Relaxed surfaces of Co2NiPt3 (P-3m1)

Miller indices refer to the conventional cell with roughly a = 5.3 Å, c = 6.5 Å. A slab's termination, or an adsorbate's site, needn't be the most stable one. Unless it was free, the lattice is the bulk crystal's, which may come from another functional.

A (0001) slab (8 Co, 4 Ni and 12 Pt atoms, net moment 22.3 μB), relaxed in RPBE:
24
Lattice="5.405 0 0 -2.7025 4.6808 0 0 0 25.0305" pbc="T T F"
Pt 0 1.561 7.11
Pt -1.351 3.901 7.11
Pt 1.351 3.901 7.11
Ni 2.702 1.56 7.19
Co 0 0 9.217
Co -1.346 2.344 9.216
Co 1.346 2.344 9.216
Co 0 4.674 9.216
Pt 1.358 0.784 11.323
Pt 4.047 0.784 11.323
Ni 0 3.121 11.327
Pt 2.702 3.113 11.323
Pt 0 1.568 13.707
Ni 2.702 1.56 13.704
Pt -1.345 3.897 13.707
Pt 1.345 3.897 13.707
Co 0 0 15.814
Co 2.702 0.006 15.814
Co 1.357 2.337 15.814
Co 4.048 2.337 15.814
Ni 0 3.121 17.841
Pt 1.352 0.78 17.921
Pt 4.053 0.78 17.921
Pt 2.702 3.12 17.921

A (0001) slab with O added as an adsorbate (24 Co, 12 Ni, 1 O and 36 Pt atoms, net moment 69.7 μB), relaxed in RPBE with the first 36 atoms held:
73
Lattice="0 9.3617 0 -8.1075 4.6808 0 0 0 25.0305" pbc="T T F"
Ni -2.702 1.56 5.94
Pt 0 1.561 5.86
Pt -6.756 3.901 5.86
Pt -4.054 3.901 5.86
Pt -1.351 3.901 5.86
Ni -5.405 6.241 5.94
Pt -2.702 6.242 5.86
Ni 0 6.241 5.94
Pt -6.757 8.581 5.86
Pt -4.053 8.581 5.86
Pt -1.352 8.581 5.86
Pt -5.405 10.922 5.86
Co 0 0 7.967
Co -4.059 2.344 7.966
Co -1.346 2.344 7.966
Co -5.405 4.674 7.966
Co -2.702 4.681 7.967
Co 0 4.674 7.966
Co -6.762 7.024 7.966
Co -4.048 7.024 7.966
Co -1.357 7.024 7.966
Co -5.405 9.362 7.967
Co -2.702 9.355 7.966
Co -6.751 11.705 7.966
Pt -1.358 0.784 10.073
Ni -5.405 3.121 10.077
Pt -2.702 3.113 10.073
Ni 0 3.121 10.077
Pt -6.75 5.465 10.073
Pt -4.06 5.465 10.073
Pt -1.345 5.465 10.073
Pt -5.405 7.794 10.073
Ni -2.702 7.801 10.077
Pt 0 7.794 10.073
Pt -6.763 10.146 10.073
Pt -4.047 10.146 10.073
Ni -2.7 1.559 12.457
Pt -6.749 3.896 12.472
Pt -4.061 3.897 12.466
Pt -1.344 3.894 12.455
Pt -8.105 6.245 12.468
Ni -5.405 6.24 12.465
Pt -2.699 6.248 12.461
Pt -6.761 8.575 12.461
Pt -4.045 8.578 12.455
Pt -1.354 8.577 12.468
Ni -8.106 10.923 12.465
Pt -5.405 10.93 12.466
Co -1.358 2.337 14.565
Co -4.084 2.358 14.586
Co -8.103 4.678 14.581
Co -5.408 4.687 14.579
Co -2.705 4.677 14.56
Co -6.762 6.994 14.581
Co -4.055 7.015 14.558
Co -1.331 7.039 14.581
Co -8.103 9.366 14.558
Co -5.402 9.365 14.56
Co -2.703 9.369 14.565
Co -6.763 11.701 14.579
Ni -0.001 3.106 16.586
Ni -2.69 7.81 16.586
Pt -1.377 0.795 16.675
Ni -5.371 3.101 16.717
Pt -2.695 3.125 16.668
Pt -1.348 5.448 16.657
Pt -6.748 5.507 16.743
Pt -4.018 5.489 16.666
Pt -5.392 7.805 16.657
Pt -0.036 7.772 16.743
Pt -6.762 10.097 16.666
Pt -4.053 10.133 16.668
O -6.602 3.811 17.972

A (0001) slab with O added as an adsorbate (24 Co, 12 Ni, 1 O and 36 Pt atoms, net moment 70 μB), relaxed in RPBE with the first 36 atoms held:
73
Lattice="0 9.3617 0 -8.1075 4.6808 0 0 0 25.0305" pbc="T T F"
Ni -2.702 1.56 5.94
Pt 0 1.561 5.86
Pt -6.756 3.901 5.86
Pt -4.054 3.901 5.86
Pt -1.351 3.901 5.86
Ni -5.405 6.241 5.94
Pt -2.702 6.242 5.86
Ni 0 6.241 5.94
Pt -6.757 8.581 5.86
Pt -4.053 8.581 5.86
Pt -1.352 8.581 5.86
Pt -5.405 10.922 5.86
Co 0 0 7.967
Co -4.059 2.344 7.966
Co -1.346 2.344 7.966
Co -5.405 4.674 7.966
Co -2.702 4.681 7.967
Co 0 4.674 7.966
Co -6.762 7.024 7.966
Co -4.048 7.024 7.966
Co -1.357 7.024 7.966
Co -5.405 9.362 7.967
Co -2.702 9.355 7.966
Co -6.751 11.705 7.966
Pt -1.358 0.784 10.073
Ni -5.405 3.121 10.077
Pt -2.702 3.113 10.073
Ni 0 3.121 10.077
Pt -6.75 5.465 10.073
Pt -4.06 5.465 10.073
Pt -1.345 5.465 10.073
Pt -5.405 7.794 10.073
Ni -2.702 7.801 10.077
Pt 0 7.794 10.073
Pt -6.763 10.146 10.073
Pt -4.047 10.146 10.073
Ni -2.699 1.558 12.461
Pt -0.002 1.568 12.466
Pt -6.751 3.898 12.462
Pt -4.061 3.898 12.464
Pt -1.343 3.897 12.454
Ni -5.406 6.241 12.462
Pt -2.7 6.246 12.467
Ni 0 6.242 12.462
Pt -6.759 8.577 12.467
Pt -4.047 8.576 12.454
Pt -1.359 8.579 12.466
Pt -5.407 10.929 12.464
Co -4.03 2.326 14.547
Co 0 0 14.563
Co -1.385 2.363 14.584
Co -5.404 4.633 14.593
Co -2.701 4.638 14.576
Co -0.003 4.683 14.56
Co -6.758 7.013 14.563
Co -4.058 7.023 14.56
Co -1.345 7.027 14.563
Co -5.367 9.382 14.576
Co -2.739 9.379 14.584
Co -6.715 11.725 14.593
Ni -0.011 3.115 16.585
Ni -2.703 7.814 16.585
Pt -1.334 0.77 16.668
Ni -5.462 3.153 16.716
Pt -6.761 5.476 16.669
Pt -4.05 5.499 16.662
Pt -1.352 5.477 16.659
Pt -5.419 7.794 16.659
Pt -0.015 7.798 16.669
Pt -6.787 10.119 16.662
Pt -2.657 3.153 16.758
Pt -4.059 10.087 16.758
O -4.218 2.435 17.954
